Relaxed structures from a DFT study of interstitial H in amorphous In-Ga-Sn oxide (In:Ga:Sn = 4:1:1)

They can include metastable forms and reference structures, such as a clean host or a free molecule. Learned potentials proposed many of the starting structures, and made any amorphous part.

A periodic cell (Ga10HIn40O95Sn10, charge -1), relaxed in r2SCAN:
156
Lattice="12.5734 0 0 0 12.5734 0 0 0 12.5734" pbc="T T T"
In 10.96 0.473 0.056
Sn 12.109 9.965 0.186
O 0.584 1.187 0.303
Ga 5.081 1.461 0.348
Sn 8.496 9.186 0.262
O 6.674 2.329 0.411
In 0.116 3.329 0.434
O 3.874 4.415 0.42
O 1.516 10.494 0.44
In 4.413 6.477 0.459
O 2.585 7.566 0.469
O 4.964 9.243 0.487
O 9.106 7.168 0.833
O 11.47 5.529 0.894
Ga 5.615 10.977 0.928
O 8.709 4.407 1.015
In 0.965 6.346 0.978
O 10.752 2.432 1.087
O 6.358 6.176 1.11
O 12.204 8.141 1.073
In 2.072 12.477 1.178
O 11.459 11.436 1.388
O 3.661 1.648 1.494
In 2.976 9.362 1.603
O 1.309 4.296 1.804
O 3.788 11.37 1.776
O 8.866 9.863 2.027
In 7.197 3.222 2.134
Sn 9.819 5.704 2.23
In 3.556 3.837 2.497
O 4.15 6.25 2.484
O 6.236 11.38 2.632
O 1.253 9.587 3.071
O 9.193 0.269 3.19
In 10.419 2.244 3.22
O 5.697 4.207 3.207
Sn 6.197 6.266 3.197
O 1.083 6.814 3.188
In 4.259 0.442 3.283
O 10.303 7.3 3.316
O 6.856 8.202 3.291
O 11.874 0.856 3.43
O 10.949 4.431 3.386
In 12.159 8.335 3.423
In 10.854 11.612 3.398
O 2.092 12.474 3.437
O 6.218 1.474 3.515
O 8.149 5.663 3.484
O 3.815 8.822 3.516
O 8.534 2.891 3.559
Sn 8.823 8.761 3.646
In 0.447 4.844 3.809
Sn 7.43 12.502 4.033
O 3.712 2.411 4.141
O 2.633 4.906 4.143
Sn 3.135 6.921 4.078
O 10.669 9.718 4.067
In 5.622 9.793 4.213
Ga 1.789 10.787 4.314
O 7.743 10.54 4.587
In 0.721 0.889 4.922
O 0.657 3.008 4.862
O 5.056 6.563 4.887
O 5.052 11.862 4.894
In 8.946 4.287 5.022
In 5.613 2.933 5.142
O 0.163 11.346 5.063
O 10.331 2.69 5.549
O 8.698 8.209 5.568
In 2.509 3.483 5.748
O 11.931 8.046 5.699
O 2.788 10.723 5.841
O 7.992 0.743 5.911
O 7.187 4.021 6.032
O 0.58 5.313 5.998
O 2.661 7.321 5.981
O 10.128 11.437 6.07
O 2.438 0.962 6.232
O 10.285 5.355 6.154
O 5.856 9.105 6.244
Ga 3.982 12.447 6.33
In 11.734 10.142 6.412
In 10.095 0.869 6.544
O 4.332 3.992 6.51
In 8.466 10.229 6.525
In 11.898 3.673 6.596
Sn 10.101 7.254 6.628
O 5.192 1.342 6.77
O 12.22 1.332 6.825
In 4.771 7.3 6.821
Sn 0.893 7.04 6.975
O 0.911 9.013 7.61
Ga 2.526 10.063 7.554
O 9.848 9.02 7.745
O 7.113 11.261 7.702
In 7.013 0.868 7.784
O 1.826 3.277 7.848
O 4.124 11.506 7.938
In 7.418 4.696 7.974
O 11.651 6.911 8.041
O 3.848 8.827 8.032
Sn 5.526 10.058 8.029
In 1.364 1.131 8.079
In 4.256 2.873 8.232
O 5.662 5.935 8.155
O 8.68 6.565 8.152
O 11.697 10.77 8.527
O 9.676 0.813 8.624
O 9.195 3.824 8.648
H 0.534 11.164 8.599
O 6.395 2.888 8.708
O 11.851 4.084 8.712
O 1.552 11.381 8.668
O 1.761 6.443 8.754
O 3.224 1.323 9.145
O 6.401 8.569 9.08
In 10.283 5.53 9.236
In 11.765 8.765 9.186
In 8.45 8.407 9.432
In 1.232 4.523 9.53
In 10.57 2.458 9.631
O 0.02 1.203 9.729
O 3.737 4.389 9.823
Ga 5.15 5.608 9.858
In 10.502 11.825 9.913
O 6.758 0.553 9.955
O 8.744 10.565 9.989
O 5.537 10.808 10.082
O 10.325 7.564 10.159
In 4.439 0.084 10.266
In 2.143 7.484 10.649
O 3.16 9.303 10.608
Ga 7.254 11.448 10.63
O 6.608 4.861 10.749
In 6.957 2.643 10.774
In 1.671 10.693 10.791
O 0.399 8.802 10.894
O 4.433 6.903 10.951
In 5.255 8.899 10.977
Ga 1.23 1.27 11.083
O 4.741 2.176 11.217
O 8.968 2.436 11.177
O 1.726 3.082 11.238
O 11.492 3.398 11.336
O 9.617 5.346 11.288
O 12.227 11.371 11.254
O 1.035 5.839 11.396
O 2.537 12.557 11.416
Ga 3.51 3.526 11.457
O 7.491 8.049 11.452
In 10.852 7.096 12.126
O 10.319 9.326 12.061
In 7.754 5.965 12.161
Ga 9.858 3.634 12.268
O 5.277 12.353 12.284
O 7.289 10.745 12.382

A periodic cell (Ga10HIn40O95Sn10, charge -1), relaxed in HSE06:
156
Lattice="12.5734 0 0 0 12.5734 0 0 0 12.5734" pbc="T T T"
In 10.943 0.485 0.019
Sn 12.11 9.979 0.192
O 0.61 1.179 0.298
Sn 8.485 9.197 0.251
Ga 5.097 1.479 0.361
O 6.68 2.353 0.422
In 0.131 3.304 0.424
O 3.873 4.393 0.433
In 4.395 6.449 0.466
O 2.593 7.557 0.506
O 4.957 9.274 0.473
O 1.515 10.493 0.451
O 9.091 7.175 0.843
O 11.457 5.571 0.882
Ga 5.618 10.988 0.932
O 8.725 4.42 1.018
In 0.952 6.353 0.969
O 10.769 2.431 1.077
O 6.345 6.19 1.112
O 12.21 8.162 1.067
In 2.084 12.47 1.177
O 11.442 11.457 1.363
O 3.683 1.641 1.51
In 2.978 9.361 1.611
O 1.282 4.305 1.788
O 3.78 11.37 1.785
O 8.789 9.853 2.023
In 7.216 3.248 2.131
Sn 9.823 5.716 2.229
In 3.574 3.842 2.51
O 4.152 6.218 2.493
O 6.23 11.388 2.64
O 1.256 9.58 3.087
O 9.19 0.267 3.2
In 10.423 2.259 3.202
O 5.714 4.203 3.204
Sn 6.196 6.265 3.197
O 1.073 6.811 3.191
In 4.257 0.44 3.289
O 10.297 7.313 3.303
O 6.858 8.187 3.33
O 10.956 4.437 3.367
In 12.157 8.34 3.427
In 10.857 11.629 3.374
O 2.078 12.486 3.432
O 11.854 0.871 3.458
O 8.548 2.895 3.546
O 8.146 5.653 3.471
O 3.83 8.791 3.501
O 6.223 1.459 3.557
Sn 8.824 8.764 3.637
In 0.45 4.841 3.802
O 10.661 9.735 4.003
Sn 7.437 12.497 4.034
O 3.722 2.418 4.137
O 2.622 4.898 4.138
Sn 3.132 6.91 4.071
In 5.619 9.788 4.219
Ga 1.767 10.806 4.31
O 7.727 10.553 4.601
In 0.709 0.898 4.931
O 0.664 3.018 4.874
O 5.045 6.547 4.882
O 5.004 11.842 4.881
In 8.94 4.286 5.015
In 5.616 2.919 5.145
O 0.145 11.358 5.059
O 10.323 2.701 5.568
O 8.723 8.245 5.558
In 2.518 3.469 5.74
O 11.901 8.08 5.707
O 2.751 10.713 5.837
O 8.001 0.716 5.935
O 7.191 4.007 6.029
O 0.535 5.332 5.987
O 2.648 7.288 5.971
O 10.249 5.383 6.138
O 10.143 11.438 6.093
O 2.427 0.954 6.233
O 5.831 9.089 6.243
Ga 3.963 12.428 6.325
In 11.751 10.156 6.425
O 4.333 3.958 6.507
In 8.481 10.249 6.522
In 10.104 0.873 6.554
In 11.882 3.691 6.59
Sn 10.083 7.271 6.638
O 5.184 1.324 6.762
O 12.229 1.348 6.822
In 4.762 7.287 6.807
Sn 0.877 7.04 6.969
Ga 2.534 10.047 7.547
O 0.915 8.998 7.599
O 7.104 11.237 7.701
In 6.972 0.838 7.77
O 9.806 9.018 7.76
O 1.849 3.282 7.853
O 4.121 11.463 7.905
In 7.421 4.69 7.961
O 11.632 6.924 8.032
O 3.852 8.803 8.022
Sn 5.522 10.037 8.024
In 1.375 1.153 8.078
In 4.265 2.871 8.237
O 5.673 5.941 8.155
O 8.676 6.57 8.159
O 11.693 10.739 8.532
O 9.751 0.819 8.636
H 0.568 11.144 8.606
O 6.396 2.888 8.706
O 9.194 3.844 8.658
O 11.846 4.095 8.707
O 1.726 6.431 8.747
O 1.567 11.352 8.68
O 3.258 1.303 9.127
O 6.405 8.594 9.112
In 10.269 5.546 9.241
In 11.774 8.753 9.19
In 8.454 8.419 9.436
In 1.227 4.515 9.525
In 10.568 2.477 9.638
O 0.058 1.206 9.724
O 3.766 4.387 9.824
O 6.764 0.554 9.94
Ga 5.17 5.613 9.863
In 10.521 11.821 9.916
O 8.753 10.58 9.996
O 5.518 10.821 10.08
O 10.33 7.575 10.167
In 4.448 0.097 10.296
In 2.14 7.464 10.634
O 3.149 9.271 10.606
Ga 7.247 11.443 10.614
In 6.963 2.651 10.766
O 6.614 4.862 10.768
In 1.679 10.666 10.799
O 0.407 8.767 10.883
O 4.454 6.899 10.969
In 5.236 8.909 10.982
Ga 1.25 1.252 11.083
O 4.75 2.181 11.229
O 8.966 2.47 11.174
O 1.743 3.066 11.22
O 12.25 11.327 11.236
O 11.499 3.41 11.338
O 9.612 5.365 11.291
O 1.112 5.808 11.401
O 2.546 12.532 11.408
Ga 3.515 3.532 11.453
O 7.514 8.05 11.453
In 10.82 7.128 12.142
O 10.316 9.331 12.09
In 7.75 5.976 12.171
Ga 9.867 3.659 12.264
O 5.288 12.372 12.301
O 7.285 10.747 12.365

A periodic cell (Ga10In40O95Sn10), relaxed in r2SCAN:
155
Lattice="12.5734 0 0 0 12.5734 0 0 0 12.5734" pbc="T T T"
Sn 8.516 9.107 0.212
Sn 12.029 10.031 0.18
Ga 5.155 1.428 0.267
O 1.417 10.663 0.308
O 0.717 1.355 0.395
O 6.737 2.306 0.363
O 3.88 4.483 0.371
In 0.097 3.521 0.501
In 4.468 6.57 0.463
O 2.582 7.594 0.465
O 4.947 9.181 0.451
In 11.334 0.519 0.756
O 9.188 7.099 0.781
Ga 5.624 10.931 0.886
O 8.724 4.348 1.024
O 11.503 5.457 1
O 6.402 6.2 1.097
In 0.951 6.474 1.121
O 12.213 8.224 1.131
In 2.226 12.541 1.082
O 10.742 2.43 1.215
O 3.745 1.614 1.43
In 2.939 9.392 1.574
O 3.808 11.322 1.708
O 11.503 11.274 1.669
O 1.367 4.4 1.836
O 8.848 9.784 1.98
In 7.235 3.149 2.135
Sn 9.833 5.679 2.234
In 3.573 3.942 2.46
O 4.156 6.275 2.484
O 6.225 11.428 2.587
O 1.312 9.635 3.048
O 9.242 0.299 3.249
In 4.337 0.483 3.234
O 5.744 4.233 3.163
Sn 6.225 6.277 3.183
O 11.906 0.85 3.321
O 1.096 6.886 3.277
O 10.359 7.273 3.31
O 6.855 8.21 3.277
In 10.442 2.284 3.398
In 12.168 8.424 3.428
O 2.188 12.483 3.424
O 6.28 1.509 3.466
O 10.956 4.441 3.465
O 8.184 5.726 3.493
O 3.815 8.864 3.532
O 8.547 2.953 3.626
Sn 8.843 8.689 3.602
In 10.849 11.609 3.68
In 0.452 4.906 3.875
O 3.756 2.47 4.045
Sn 7.437 12.511 4.027
Sn 3.173 6.95 4.124
O 10.617 9.667 4.1
O 2.644 4.947 4.166
In 5.656 9.807 4.18
Ga 1.906 10.798 4.31
O 7.776 10.55 4.536
O 0.66 2.998 4.807
In 0.77 0.877 4.854
O 5.088 6.59 4.893
O 5.12 11.899 4.851
O 0.232 11.311 5.042
In 5.648 3.066 5.085
In 8.993 4.371 5.06
O 8.712 8.181 5.55
O 10.367 2.704 5.64
In 2.553 3.398 5.671
O 11.977 8.111 5.741
O 8.009 0.688 5.933
O 2.861 10.811 5.907
O 7.199 4.141 6.017
O 0.579 5.341 6.024
O 2.7 7.365 6.045
O 10.236 11.456 6.023
O 2.486 1.006 6.174
O 10.333 5.372 6.223
O 5.898 9.146 6.219
Ga 4.04 12.524 6.26
In 8.556 10.197 6.435
O 4.295 4.082 6.483
In 11.87 10.211 6.55
In 10.083 0.875 6.608
O 5.232 1.513 6.563
Sn 10.145 7.281 6.623
In 12.05 3.588 6.651
O 12.258 1.198 6.766
In 4.836 7.361 6.838
Sn 0.902 7.059 6.996
Ga 2.484 10.062 7.574
In 6.843 0.724 7.709
O 1.605 3.218 7.658
O 0.931 9.019 7.675
O 9.848 9.024 7.763
O 7.333 11.179 7.751
O 4.701 11.919 7.888
In 7.444 4.702 7.987
O 3.914 8.994 8.021
Sn 5.625 10.126 7.998
In 1.393 0.96 8.057
O 8.688 6.56 8.148
O 11.676 6.937 8.065
In 4.368 2.914 8.154
O 5.673 5.947 8.153
O 11.73 10.753 8.627
O 9.769 0.794 8.69
O 6.44 2.851 8.663
O 9.186 3.793 8.72
O 1.994 11.47 8.694
O 11.857 4.092 8.766
O 1.727 6.454 8.855
O 6.39 8.563 9.047
O 3.227 1.476 9.077
In 10.287 5.522 9.22
In 11.701 8.758 9.224
In 1.328 4.448 9.34
In 8.427 8.374 9.421
In 10.635 2.462 9.646
O 0.054 1.233 9.713
O 3.737 4.394 9.752
In 10.403 11.737 9.823
O 6.756 0.529 9.923
Ga 5.159 5.619 9.854
In 4.413 0.127 10.133
O 8.698 10.549 10.099
O 5.49 10.787 10.067
O 10.298 7.512 10.172
O 3.1 9.277 10.641
In 7.038 2.602 10.705
O 6.635 4.834 10.708
In 1.717 10.8 10.66
Ga 7.171 11.437 10.682
In 2.004 7.552 10.759
O 4.393 6.882 10.942
In 5.194 8.876 10.911
O 0.32 9.182 10.904
Ga 1.185 1.444 11.102
O 4.767 2.19 11.174
O 9.037 2.262 11.197
O 1.721 3.263 11.193
O 9.675 5.232 11.297
O 2.49 0.113 11.36
O 11.512 3.239 11.433
Ga 3.562 3.556 11.416
O 7.498 7.983 11.418
O 0.54 6.26 11.551
O 11.504 11.839 11.615
O 10.34 9.258 12.021
In 7.804 5.913 12.144
In 10.993 6.983 12.094
O 5.276 12.31 12.201
Ga 9.839 3.526 12.282
O 7.271 10.682 12.398
